Relaxed structures from a DFT study of an adlayer of HCOO on Mo(111)

They can include metastable forms and reference structures, such as a clean host or a free molecule. Learned potentials proposed many of the starting structures, and made any amorphous part.

A slab (C15H15Mo84O30), relaxed in rev-vdW-DF2 with the first 42 atoms held:
144
Lattice="11.7814 0 0 -5.8907 10.203 0 0 0 27.5" pbc="T T F"
Mo 9.257 0.486 6
Mo 1.683 1.943 6
Mo 5.891 3.401 6
Mo -1.683 4.859 6
Mo 2.525 6.316 6
Mo 6.732 7.774 6
Mo -0.841 9.231 6
Mo 6.732 0.972 6.909
Mo -0.841 2.429 6.909
Mo 3.366 3.887 6.909
Mo 7.574 5.344 6.909
Mo 0 6.802 6.909
Mo 4.208 8.26 6.909
Mo -3.366 9.717 6.909
Mo 0 0 7.818
Mo 4.208 1.458 7.818
Mo 8.415 2.915 7.818
Mo 0.842 4.373 7.818
Mo 5.049 5.83 7.818
Mo -2.525 7.288 7.818
Mo 1.683 8.745 7.818
Mo 9.257 0.486 8.727
Mo 1.683 1.943 8.727
Mo 5.891 3.401 8.727
Mo -1.683 4.859 8.727
Mo 2.525 6.316 8.727
Mo 6.732 7.774 8.727
Mo -0.841 9.231 8.727
Mo 6.732 0.972 9.636
Mo -0.841 2.429 9.636
Mo 3.366 3.887 9.636
Mo 7.574 5.344 9.636
Mo 0 6.802 9.636
Mo 4.208 8.26 9.636
Mo -3.366 9.717 9.636
Mo 0 0 10.545
Mo 4.208 1.458 10.545
Mo 8.415 2.915 10.545
Mo 0.842 4.373 10.545
Mo 5.049 5.83 10.545
Mo -2.525 7.288 10.545
Mo 1.683 8.745 10.545
Mo 9.247 0.492 11.412
Mo 1.701 1.946 11.445
Mo 5.891 3.403 11.491
Mo -1.683 4.864 11.454
Mo 2.506 6.314 11.487
Mo 6.75 7.759 11.46
Mo -0.845 9.243 11.464
Mo -0.844 2.429 12.321
Mo 4.22 8.253 12.341
Mo 6.702 0.972 12.406
Mo 3.383 3.877 12.375
Mo 7.578 5.351 12.37
Mo -0.038 6.808 12.39
Mo -3.33 9.719 12.376
Mo -5.859 10.188 13.227
Mo 8.422 2.904 13.313
Mo 0.847 4.357 13.306
Mo 5.013 5.823 13.26
Mo 1.667 8.765 13.294
Mo 4.232 1.492 13.397
Mo -2.524 7.313 13.35
Mo 9.211 0.52 14.047
Mo 1.717 1.994 14.044
Mo -1.62 4.805 14.139
Mo 2.45 6.321 14.153
Mo 6.787 7.799 14.2
Mo -0.881 9.237 14.224
Mo 5.897 3.411 14.254
Mo -0.731 2.244 15.03
Mo 7.426 5.36 15.028
Mo 4.398 8.208 14.995
Mo -0.068 6.824 15.079
Mo -3.461 9.794 15.112
Mo 6.798 1.091 15.237
Mo 3.374 3.969 15.21
Mo 5.012 5.889 15.816
Mo 1.914 8.718 15.904
O 3.584 9.882 15.908
O 0.995 1.127 15.984
Mo 8.655 2.851 16.036
Mo 0.516 4.212 15.989
O -2.649 4.857 15.986
Mo 4.223 1.425 16.124
O -0.761 8.521 16.218
O 2.677 2.591 16.636
Mo 6.255 9.305 16.661
O 5.734 0.353 16.848
O 10.367 1.593 16.803
C 1.338 2.32 16.776
O -1.233 6.346 16.847
O 1.225 6.938 16.82
Mo -2.637 7.889 16.793
C 10.355 0.258 16.951
C -2.433 5.788 17.021
C 0.14 9.24 17.026
O 7.89 1.302 17.071
O 3.773 4.871 17.108
O 6.617 5.296 17.058
O 4.775 7.706 17.181
O -2.721 10.169 17.405
O -0.894 3.866 17.505
H 1.041 2.17 17.827
O 5.04 2.518 17.793
O -4.415 7.876 17.799
O 7.824 3.633 17.891
O 1.24 4.995 17.853
C 1.393 6.225 17.892
H 4.049 10.185 17.921
C 6.896 4.45 18.011
H -2.637 5.376 18.008
O 2.823 8.469 17.991
H 0.073 8.924 18.08
C 3.885 7.868 18.177
C 7.99 1.008 18.42
C 3.749 4.573 18.441
O -5.404 10.174 18.549
H 7.276 0.23 18.721
C 2.868 0.291 18.73
H 3.136 3.7 18.69
O -1.864 8.04 18.672
C -0.867 3.539 18.796
H 1.672 6.731 18.821
H 6.329 4.506 18.949
C 5.347 2.022 18.983
C 7.069 7.356 19.034
H 5.274 0.918 19.071
O 2.81 1.417 19.144
H 4.113 7.337 19.104
O 8.788 1.519 19.153
O 4.305 5.289 19.246
H -1.81 3.825 19.31
H -3.111 9.59 19.344
O 0.038 2.979 19.384
H 6.17 7.812 19.477
O 7.729 6.492 19.554
C -1.192 7.316 19.555
C 5.708 10.197 19.677
O 5.714 2.695 19.929
O -0.064 7.606 19.92
H -1.751 6.454 19.974
O 4.814 9.403 19.966
H 0.142 0.8 20.361

A slab (C15H15Mo84O30), relaxed in rev-vdW-DF2 with the first 42 atoms held:
144
Lattice="11.7814 0 0 -5.8907 10.203 0 0 0 27.5" pbc="T T F"
Mo 9.257 0.486 6
Mo 1.683 1.943 6
Mo 5.891 3.401 6
Mo -1.683 4.859 6
Mo 2.525 6.316 6
Mo 6.732 7.774 6
Mo -0.841 9.231 6
Mo 6.732 0.972 6.909
Mo -0.841 2.429 6.909
Mo 3.366 3.887 6.909
Mo 7.574 5.344 6.909
Mo 0 6.802 6.909
Mo 4.208 8.26 6.909
Mo -3.366 9.717 6.909
Mo 0 0 7.818
Mo 4.208 1.458 7.818
Mo 8.415 2.915 7.818
Mo 0.842 4.373 7.818
Mo 5.049 5.83 7.818
Mo -2.525 7.288 7.818
Mo 1.683 8.745 7.818
Mo 9.257 0.486 8.727
Mo 1.683 1.943 8.727
Mo 5.891 3.401 8.727
Mo -1.683 4.859 8.727
Mo 2.525 6.316 8.727
Mo 6.732 7.774 8.727
Mo -0.841 9.231 8.727
Mo 6.732 0.972 9.636
Mo -0.841 2.429 9.636
Mo 3.366 3.887 9.636
Mo 7.574 5.344 9.636
Mo 0 6.802 9.636
Mo 4.208 8.26 9.636
Mo -3.366 9.717 9.636
Mo 0 0 10.545
Mo 4.208 1.458 10.545
Mo 8.415 2.915 10.545
Mo 0.842 4.373 10.545
Mo 5.049 5.83 10.545
Mo -2.525 7.288 10.545
Mo 1.683 8.745 10.545
Mo 9.248 0.492 11.411
Mo -1.68 4.865 11.447
Mo 1.699 1.949 11.451
Mo 5.888 3.402 11.493
Mo 2.509 6.312 11.491
Mo 6.753 7.76 11.459
Mo -0.847 9.244 11.47
Mo -0.838 2.426 12.324
Mo 4.221 8.253 12.341
Mo 6.709 0.979 12.399
Mo 3.378 3.884 12.377
Mo 7.578 5.356 12.37
Mo -0.028 6.805 12.387
Mo -3.34 9.718 12.374
Mo -5.864 10.182 13.229
Mo 8.419 2.901 13.309
Mo 0.854 4.352 13.327
Mo 5.029 5.826 13.26
Mo 1.666 8.766 13.293
Mo 4.23 1.492 13.393
Mo -2.517 7.317 13.367
Mo 9.21 0.516 14.043
Mo 1.72 1.991 14.051
Mo -1.632 4.786 14.093
Mo 5.887 3.409 14.249
Mo 2.472 6.327 14.166
Mo 6.789 7.785 14.201
Mo -0.872 9.255 14.201
Mo -0.726 2.259 15.047
Mo 7.442 5.391 15.048
Mo 4.398 8.204 15.001
Mo -0.015 6.798 15.065
Mo -3.499 9.827 15.116
Mo 6.782 1.093 15.232
Mo 3.376 3.987 15.206
Mo 5.03 5.889 15.831
O -2.614 4.859 15.941
Mo 1.877 8.73 15.907
O 3.556 9.869 15.904
O 0.958 1.121 16
Mo 8.671 2.854 16.044
Mo 4.209 1.418 16.109
Mo 0.333 4.211 16.159
O -0.888 8.366 16.168
O 2.657 2.602 16.599
Mo -2.834 7.894 16.645
O -0.815 5.897 16.723
Mo 6.224 9.304 16.702
O 5.675 0.232 16.784
O 10.326 1.579 16.791
C 1.319 2.346 16.806
O 1.394 6.87 16.788
C -2.176 5.846 16.883
C 10.319 0.25 16.96
C 0.034 9.103 16.958
O 7.814 1.327 17.066
O 3.791 4.855 17.11
O 6.648 5.276 17.064
O 4.709 7.709 17.185
O -2.767 10.174 17.349
O 5.053 2.461 17.766
O -0.957 3.719 17.752
O 7.255 7.803 17.78
H 1.099 2.13 17.862
O 7.917 3.664 17.907
O 1.247 4.983 17.942
H -2.449 5.49 17.885
C 1.454 6.209 17.908
H 3.999 10.192 17.927
C 6.966 4.455 18.025
O 2.786 8.527 18.014
H -0.017 8.801 18.017
C 3.824 7.881 18.185
C 7.904 0.974 18.402
C 3.785 4.56 18.444
O -1.938 7.897 18.491
O -5.425 10.16 18.581
C 2.867 0.25 18.694
H 7.17 0.2 18.664
H 3.172 3.689 18.705
H 1.702 6.752 18.826
C 5.344 1.977 18.966
C -0.832 3.382 19.024
H 6.391 4.492 18.959
C 7.015 7.311 19.04
H 5.255 0.875 19.066
O 2.831 1.36 19.146
H 4.038 7.319 19.098
O 8.709 1.437 19.159
O 4.359 5.276 19.237
H -3.088 9.525 19.277
C -1.259 7.251 19.421
O 7.704 6.463 19.547
H 6.13 7.769 19.506
O 0.164 2.928 19.562
H -1.78 3.551 19.578
C 5.69 10.157 19.713
O -0.158 7.617 19.808
O 5.716 2.659 19.902
H -1.774 6.372 19.858
O 4.789 9.365 19.982
H 0.136 0.739 20.416

A slab (C15H15Mo84O30), relaxed in rev-vdW-DF2 with the first 42 atoms held:
144
Lattice="11.7814 0 0 -5.8907 10.203 0 0 0 27.5" pbc="T T F"
Mo 9.257 0.486 6
Mo 1.683 1.943 6
Mo 5.891 3.401 6
Mo -1.683 4.859 6
Mo 2.525 6.316 6
Mo 6.732 7.774 6
Mo -0.841 9.231 6
Mo 6.732 0.972 6.909
Mo -0.841 2.429 6.909
Mo 3.366 3.887 6.909
Mo 7.574 5.344 6.909
Mo 0 6.802 6.909
Mo 4.208 8.26 6.909
Mo -3.366 9.717 6.909
Mo 0 0 7.818
Mo 4.208 1.458 7.818
Mo 8.415 2.915 7.818
Mo 0.842 4.373 7.818
Mo 5.049 5.83 7.818
Mo -2.525 7.288 7.818
Mo 1.683 8.745 7.818
Mo 9.257 0.486 8.727
Mo 1.683 1.943 8.727
Mo 5.891 3.401 8.727
Mo -1.683 4.859 8.727
Mo 2.525 6.316 8.727
Mo 6.732 7.774 8.727
Mo -0.841 9.231 8.727
Mo 6.732 0.972 9.636
Mo -0.841 2.429 9.636
Mo 3.366 3.887 9.636
Mo 7.574 5.344 9.636
Mo 0 6.802 9.636
Mo 4.208 8.26 9.636
Mo -3.366 9.717 9.636
Mo 0 0 10.545
Mo 4.208 1.458 10.545
Mo 8.415 2.915 10.545
Mo 0.842 4.373 10.545
Mo 5.049 5.83 10.545
Mo -2.525 7.288 10.545
Mo 1.683 8.745 10.545
Mo 9.241 0.482 11.437
Mo 1.695 1.949 11.443
Mo 5.895 3.399 11.48
Mo -1.676 4.867 11.453
Mo 2.5 6.326 11.492
Mo 6.743 7.764 11.456
Mo -0.835 9.242 11.464
Mo -0.849 2.421 12.33
Mo 6.72 0.962 12.393
Mo 3.38 3.881 12.365
Mo 7.584 5.352 12.362
Mo -0.024 6.813 12.399
Mo 4.209 8.254 12.356
Mo -3.351 9.728 12.358
Mo 5.017 5.822 13.234
Mo -5.879 10.199 13.238
Mo 8.44 2.903 13.294
Mo 0.845 4.36 13.303
Mo -2.518 7.317 13.347
Mo 4.227 1.496 13.368
Mo 1.669 8.759 13.41
Mo 1.704 1.997 14.049
Mo 9.229 0.494 14.112
Mo -1.606 4.797 14.131
Mo -0.926 9.257 14.148
Mo 5.905 3.398 14.212
Mo 2.454 6.307 14.182
Mo 6.781 7.809 14.176
Mo 7.444 5.378 14.997
Mo 4.345 8.207 15.002
Mo 6.81 1.073 15.135
Mo -0.753 2.229 15.094
Mo -0.028 6.853 15.134
Mo -3.481 9.811 15.092
Mo 3.378 3.956 15.174
Mo 5.041 5.87 15.756
Mo 0.55 4.221 15.945
O 0.995 1.145 16.003
Mo 8.636 2.884 15.993
O -2.653 4.855 15.962
O 3.588 9.825 16.038
Mo 4.198 1.457 16.072
O -0.894 8.524 16.12
Mo 1.951 8.632 16.329
O 2.678 2.616 16.636
O 5.703 0.343 16.668
Mo 6.325 9.295 16.713
C 1.34 2.333 16.791
O -1.305 6.367 16.841
Mo -2.723 7.864 16.792
O 10.353 1.556 16.889
C -0.016 9.229 16.939
C 10.389 0.206 17.019
O 7.799 1.371 17.002
O 6.634 5.242 17.042
C -2.483 5.781 17.007
O 3.783 4.889 17.064
O 0.986 6.97 17.064
O 5.039 7.641 17.089
O 3.22 0.03 17.419
O -0.92 3.881 17.461
H 1.067 2.18 17.844
O 5.048 2.545 17.781
O 1.261 4.933 17.843
O -4.379 7.907 17.943
O 7.847 3.615 17.959
C 6.918 4.447 18.021
H -2.683 5.354 17.987
C 1.235 6.155 18.045
O 3.066 7.729 18.047
H -0.184 9.016 18.003
H 4.155 10.1 18.016
C 7.902 0.789 18.165
C 4.275 7.622 18.183
O 1.957 9.759 18.24
C 3.762 4.586 18.373
O 0.592 0.021 18.573
H 3.119 3.739 18.637
C 2.997 0.376 18.743
C -0.924 3.529 18.737
O -1.887 8.022 18.669
H 6.349 4.588 18.946
H 8.139 1.418 19.031
C 5.37 2.132 18.98
H 1.398 6.578 19.042
O 2.866 1.507 19.136
H -1.904 3.751 19.218
O 4.363 5.272 19.188
C 7.211 7.461 19.215
H 4.751 7.552 19.159
O 5.769 1.017 19.305
O -0.023 3.012 19.374
H -2.861 9.692 19.389
C -1.27 7.212 19.52
H -1.729 6.208 19.642
O 7.701 6.441 19.636
C -0.059 0.163 19.706
H 5.272 2.928 19.754
H 6.555 8.12 19.805
O 4.807 9.757 20.007
O -0.29 7.551 20.156
H 0.427 0.888 20.386

A slab (C15H15Mo84O30), relaxed in rev-vdW-DF2 with the first 42 atoms held:
144
Lattice="11.7814 0 0 -5.8907 10.203 0 0 0 27.5" pbc="T T F"
Mo 9.257 0.486 6
Mo 1.683 1.943 6
Mo 5.891 3.401 6
Mo -1.683 4.859 6
Mo 2.525 6.316 6
Mo 6.732 7.774 6
Mo -0.841 9.231 6
Mo 6.732 0.972 6.909
Mo -0.841 2.429 6.909
Mo 3.366 3.887 6.909
Mo 7.574 5.344 6.909
Mo 0 6.802 6.909
Mo 4.208 8.26 6.909
Mo -3.366 9.717 6.909
Mo 0 0 7.818
Mo 4.208 1.458 7.818
Mo 8.415 2.915 7.818
Mo 0.842 4.373 7.818
Mo 5.049 5.83 7.818
Mo -2.525 7.288 7.818
Mo 1.683 8.745 7.818
Mo 9.257 0.486 8.727
Mo 1.683 1.943 8.727
Mo 5.891 3.401 8.727
Mo -1.683 4.859 8.727
Mo 2.525 6.316 8.727
Mo 6.732 7.774 8.727
Mo -0.841 9.231 8.727
Mo 6.732 0.972 9.636
Mo -0.841 2.429 9.636
Mo 3.366 3.887 9.636
Mo 7.574 5.344 9.636
Mo 0 6.802 9.636
Mo 4.208 8.26 9.636
Mo -3.366 9.717 9.636
Mo 0 0 10.545
Mo 4.208 1.458 10.545
Mo 8.415 2.915 10.545
Mo 0.842 4.373 10.545
Mo 5.049 5.83 10.545
Mo -2.525 7.288 10.545
Mo 1.683 8.745 10.545
Mo 9.239 0.487 11.444
Mo 1.693 1.949 11.44
Mo 5.898 3.393 11.48
Mo -1.674 4.865 11.456
Mo 2.5 6.324 11.488
Mo 6.741 7.765 11.451
Mo -0.835 9.242 11.463
Mo -0.856 2.427 12.342
Mo 6.722 0.966 12.398
Mo 3.379 3.874 12.363
Mo 7.582 5.348 12.358
Mo -0.022 6.818 12.4
Mo 4.207 8.253 12.352
Mo -3.345 9.73 12.356
Mo 0.009 0.007 13.225
Mo 5.014 5.812 13.219
Mo 8.445 2.908 13.308
Mo 0.841 4.363 13.288
Mo -2.519 7.318 13.334
Mo 4.225 1.488 13.367
Mo 1.673 8.759 13.406
Mo 1.686 1.979 14.047
Mo 9.238 0.498 14.124
Mo 5.903 3.389 14.223
Mo -1.605 4.814 14.151
Mo 2.446 6.299 14.177
Mo 6.778 7.822 14.166
Mo -0.915 9.261 14.155
Mo 7.425 5.386 14.981
Mo 4.358 8.18 14.979
Mo 6.801 1.077 15.13
Mo -0.03 6.869 15.136
Mo -3.456 9.786 15.089
Mo -0.768 2.223 15.17
Mo 3.384 3.929 15.165
Mo 5.021 5.862 15.741
Mo 0.582 4.202 15.864
O 1.033 1.072 16.001
Mo 8.605 3.033 15.986
O -2.67 4.991 15.983
O 3.64 9.777 16.026
Mo 4.209 1.433 16.115
O -0.862 8.562 16.143
Mo 1.983 8.642 16.323
O 2.67 2.595 16.63
O 5.763 0.371 16.722
C 1.334 2.287 16.772
Mo 6.421 9.197 16.781
O 7.935 1.391 16.908
O 10.501 1.393 16.925
O -1.289 6.436 16.888
Mo -2.656 7.927 16.931
C 10.469 0.077 17.033
O 6.63 5.38 17.04
O 1.018 6.964 17.046
C 0.035 9.246 16.957
O 3.795 4.856 17.068
C -2.455 5.84 17.095
O 5.054 7.603 17.106
O -1.043 3.742 17.286
O 3.248 0.071 17.551
H 1.081 2.093 17.822
O 5.036 2.492 17.84
O 1.221 4.905 17.782
O 7.718 3.639 17.877
C 6.866 4.534 17.99
C 1.223 6.127 18.009
H -0.129 9.023 18.018
H 4.203 9.959 18.015
C 8.009 0.867 18.102
H -2.594 5.351 18.06
O 3.075 7.757 18.057
O -4.338 7.917 18.079
C 4.284 7.603 18.193
O 1.994 9.846 18.231
C 3.741 4.563 18.377
O 0.589 0.066 18.592
C -0.92 3.388 18.576
H 3.118 3.698 18.623
C 2.999 0.466 18.844
O -1.862 8.097 18.84
H 8.254 1.544 18.931
H 6.321 4.677 18.929
C 5.431 2.041 19.005
H 0.059 3.637 19.019
H 1.435 6.517 19.009
O 2.78 1.605 19.188
O 9.979 2.856 19.22
O 4.305 5.261 19.209
H 4.753 7.526 19.171
C 7.221 7.456 19.348
O 5.567 0.875 19.36
H -2.844 9.814 19.532
O -0.902 6.174 19.608
C -0.082 0.19 19.712
H 5.651 2.864 19.724
C -1.304 7.319 19.746
O 7.756 6.467 19.779
H 6.503 8.083 19.904
O 4.911 9.644 20.091
H 0.26 1.052 20.322
H -1.205 7.856 20.717

A slab (C16H16Mo84O32), relaxed in rev-vdW-DF2 with the first 42 atoms held:
148
Lattice="11.7814 0 0 -5.8907 10.203 0 0 0 27.5" pbc="T T F"
Mo 9.257 0.486 6
Mo 1.683 1.943 6
Mo 5.891 3.401 6
Mo -1.683 4.859 6
Mo 2.525 6.316 6
Mo 6.732 7.774 6
Mo -0.841 9.231 6
Mo 6.732 0.972 6.909
Mo -0.841 2.429 6.909
Mo 3.366 3.887 6.909
Mo 7.574 5.344 6.909
Mo 0 6.802 6.909
Mo 4.208 8.26 6.909
Mo -3.366 9.717 6.909
Mo 0 0 7.818
Mo 4.208 1.458 7.818
Mo 8.415 2.915 7.818
Mo 0.842 4.373 7.818
Mo 5.049 5.83 7.818
Mo -2.525 7.288 7.818
Mo 1.683 8.745 7.818
Mo 9.257 0.486 8.727
Mo 1.683 1.943 8.727
Mo 5.891 3.401 8.727
Mo -1.683 4.859 8.727
Mo 2.525 6.316 8.727
Mo 6.732 7.774 8.727
Mo -0.841 9.231 8.727
Mo 6.732 0.972 9.636
Mo -0.841 2.429 9.636
Mo 3.366 3.887 9.636
Mo 7.574 5.344 9.636
Mo 0 6.802 9.636
Mo 4.208 8.26 9.636
Mo -3.366 9.717 9.636
Mo 0 0 10.545
Mo 4.208 1.458 10.545
Mo 8.415 2.915 10.545
Mo 0.842 4.373 10.545
Mo 5.049 5.83 10.545
Mo -2.525 7.288 10.545
Mo 1.683 8.745 10.545
Mo 9.269 0.486 11.44
Mo 1.684 1.94 11.426
Mo 5.897 3.398 11.441
Mo -1.691 4.872 11.475
Mo 2.512 6.311 11.478
Mo 6.761 7.768 11.492
Mo -0.848 9.246 11.484
Mo -0.845 2.419 12.344
Mo 4.231 8.241 12.309
Mo 6.721 0.964 12.396
Mo 3.385 3.875 12.374
Mo 7.599 5.359 12.419
Mo -0.059 6.832 12.408
Mo -3.328 9.728 12.394
Mo 0.828 4.38 13.234
Mo 8.432 2.878 13.301
Mo 5.054 5.819 13.262
Mo 1.683 8.765 13.266
Mo -5.865 10.173 13.288
Mo 4.207 1.477 13.353
Mo -2.542 7.324 13.411
Mo 1.69 2.03 14.046
Mo 9.303 0.431 14.112
Mo 5.939 3.406 14.106
Mo 2.453 6.266 14.115
Mo -1.68 4.765 14.203
Mo 6.821 7.777 14.22
Mo -0.871 9.323 14.3
Mo -0.756 2.333 14.974
Mo 4.324 8.165 14.958
Mo 6.792 1.046 15.114
Mo 7.492 5.33 15.134
Mo -0.062 6.858 15.069
Mo 3.404 3.901 15.196
Mo -3.521 9.937 15.156
Mo 0.762 4.256 15.763
Mo 5.04 5.944 15.785
Mo 1.91 8.65 15.893
O 0.986 1.295 16.021
O 8.559 0.369 16.079
O 5.229 3.241 16.095
O 9.069 4.568 16.34
O -0.708 8.595 16.291
Mo 4.311 1.362 16.373
Mo 5.816 9.623 16.407
Mo -2.667 7.931 16.638
C 6.388 3.867 16.709
O -1.346 6.346 16.746
C 9.844 0.633 16.779
O 9.968 2.013 16.8
O 2.731 2.63 16.782
O 1.254 6.88 16.776
O 6.039 0.399 16.939
C 1.357 2.451 16.859
O 7.277 2.827 16.923
C -2.524 5.76 17.023
O 3.6 5.138 17.097
O 4.732 7.778 17.105
C 0.256 9.252 17.128
O -2.807 10.057 17.258
O -4.562 8.096 17.484
H 6.087 4.284 17.693
H 9.642 0.261 17.793
O 0.724 5.008 17.776
H 1.017 2.277 17.889
C 1.068 6.208 17.873
O 2.786 8.513 17.928
Mo 8.823 3.071 18.096
H -2.761 5.677 18.093
C 3.845 7.911 18.106
H 0.155 8.933 18.176
O 0.09 0.163 18.344
O 4.808 2.006 18.296
C 3.527 4.752 18.418
C 2.612 0.098 18.633
H 3.83 3.712 18.611
O -1.916 8.061 18.581
C 6.92 7.623 18.721
H 1.197 6.712 18.835
O -1.356 3.604 18.963
H 4.093 7.422 19.049
O 2.533 1.178 19.11
H -3.431 9.342 19.128
O 8.554 1.486 19.15
H 6.02 8.077 19.157
H 5.095 0.236 19.316
C 5.282 1.333 19.324
O 7.714 4.1 19.266
O 3.121 5.52 19.257
O 7.59 6.809 19.306
C 11.369 0.15 19.553
C -1.411 7.368 19.579
O 5.727 4.862 19.962
H -2.062 6.553 19.957
O 4.654 9.537 19.962
O -0.33 7.622 20.093
H -0.007 0.955 20.199
C -0.737 3.813 20.166
C 6.776 4.324 20.216
O 5.875 1.848 20.258
O 0.307 3.291 20.439
C 8.522 1.333 20.513
H 8.101 0.353 20.786
H -1.299 4.51 20.816
H 7.124 4.037 21.223
O 8.954 2.157 21.28

A slab (C16H16Mo84O32), relaxed in rev-vdW-DF2 with the first 42 atoms held:
148
Lattice="11.7814 0 0 -5.8907 10.203 0 0 0 27.5" pbc="T T F"
Mo 9.257 0.486 6
Mo 1.683 1.943 6
Mo 5.891 3.401 6
Mo -1.683 4.859 6
Mo 2.525 6.316 6
Mo 6.732 7.774 6
Mo -0.841 9.231 6
Mo 6.732 0.972 6.909
Mo -0.841 2.429 6.909
Mo 3.366 3.887 6.909
Mo 7.574 5.344 6.909
Mo 0 6.802 6.909
Mo 4.208 8.26 6.909
Mo -3.366 9.717 6.909
Mo 0 0 7.818
Mo 4.208 1.458 7.818
Mo 8.415 2.915 7.818
Mo 0.842 4.373 7.818
Mo 5.049 5.83 7.818
Mo -2.525 7.288 7.818
Mo 1.683 8.745 7.818
Mo 9.257 0.486 8.727
Mo 1.683 1.943 8.727
Mo 5.891 3.401 8.727
Mo -1.683 4.859 8.727
Mo 2.525 6.316 8.727
Mo 6.732 7.774 8.727
Mo -0.841 9.231 8.727
Mo 6.732 0.972 9.636
Mo -0.841 2.429 9.636
Mo 3.366 3.887 9.636
Mo 7.574 5.344 9.636
Mo 0 6.802 9.636
Mo 4.208 8.26 9.636
Mo -3.366 9.717 9.636
Mo 0 0 10.545
Mo 4.208 1.458 10.545
Mo 8.415 2.915 10.545
Mo 0.842 4.373 10.545
Mo 5.049 5.83 10.545
Mo -2.525 7.288 10.545
Mo 1.683 8.745 10.545
Mo 1.685 1.959 11.431
Mo -0.856 9.223 11.439
Mo 9.25 0.482 11.467
Mo 5.906 3.404 11.463
Mo -1.711 4.866 11.475
Mo 2.518 6.316 11.453
Mo 6.748 7.742 11.483
Mo 6.751 0.963 12.372
Mo -0.85 2.419 12.368
Mo 3.368 3.897 12.358
Mo 7.569 5.327 12.431
Mo -0.004 6.794 12.351
Mo 4.233 8.248 12.362
Mo -3.389 9.721 12.35
Mo 5.9 10.172 13.231
Mo 4.228 1.467 13.278
Mo 0.802 4.383 13.304
Mo 1.663 8.763 13.295
Mo 8.398 2.914 13.35
Mo 5.09 5.785 13.368
Mo -2.543 7.284 13.367
Mo 1.651 1.973 14.066
Mo 2.49 6.312 14.146
Mo -0.912 9.244 14.069
Mo 9.256 0.442 14.228
Mo 5.877 3.329 14.167
Mo -1.674 4.869 14.185
Mo 6.777 7.761 14.247
Mo 0.032 6.881 14.935
Mo 4.31 8.168 14.926
Mo 6.776 0.889 15.037
Mo -0.802 2.364 14.966
Mo 3.292 3.862 14.987
Mo -3.432 9.82 15.035
Mo 7.565 5.309 15.203
O 2.469 1.553 16.061
O 4.973 3.62 16.069
O -1.795 3.738 16.114
O 3.055 6.94 16.099
Mo -5.74 10.063 16.063
O -0.596 10.079 16.089
O -1.245 5.897 16.164
O 9.683 1.156 16.33
Mo 8.139 2.613 16.304
Mo 1.052 4.525 16.341
Mo -2.709 7.288 16.293
Mo 2.185 8.807 16.384
O 0.466 2.586 16.58
O 0.32 8.065 16.63
Mo 4.514 1.705 16.696
O 6.945 4.073 16.737
O 3.013 4.813 16.812
C 1.294 1.528 16.871
C -1.033 4.663 16.857
Mo 5.636 6.587 16.896
O 4.189 9.15 16.905
O -2.826 9.197 16.878
C 5.675 4.456 17.028
C 0.256 9.376 16.973
O 8.493 5.594 17.125
C 3.561 6.027 17.108
C 9.298 0.105 17.176
O 6.445 1.767 17.523
O 7.457 7.434 17.73
H 1.552 1.524 17.937
H -1.339 4.735 17.906
O 0.901 6.013 17.872
C 7.472 6.101 17.905
H 5.365 4.183 18.047
H 0.063 9.581 18.028
O -5.428 9.713 17.994
H 3.199 6.383 18.08
C -2.639 9.599 18.135
H 9.353 0.402 18.225
O 3.815 2.795 18.202
O -1.683 7.557 18.211
O 3.931 0.415 18.298
O 8.71 2.866 18.291
O 2.245 8.266 18.356
O 1.15 3.972 18.529
C 1.056 5.191 18.838
O 5.247 6.997 18.847
C 6.654 1.759 18.935
H 7.396 5.658 18.905
H -3.225 9.146 18.946
O -1.117 1.981 19.018
C 9.677 2.687 19.169
C 6.106 9.595 19.296
H 6.488 2.747 19.387
C -1.538 6.955 19.366
O 6.96 0.754 19.503
C 3.684 2.732 19.55
O -1.779 5.782 19.625
C 2.519 8.439 19.627
H 5.069 9.839 19.582
H 2.787 3.292 19.868
H 1.125 5.564 19.872
H 2.822 9.463 19.927
O 5.409 5.08 20.034
C 5.188 6.281 19.96
H 9.497 3.26 20.102
H -1.134 7.645 20.143
O -4.831 9.265 20.107
O 4.429 2.161 20.305
O 2.443 7.531 20.444
H 4.92 6.897 20.839
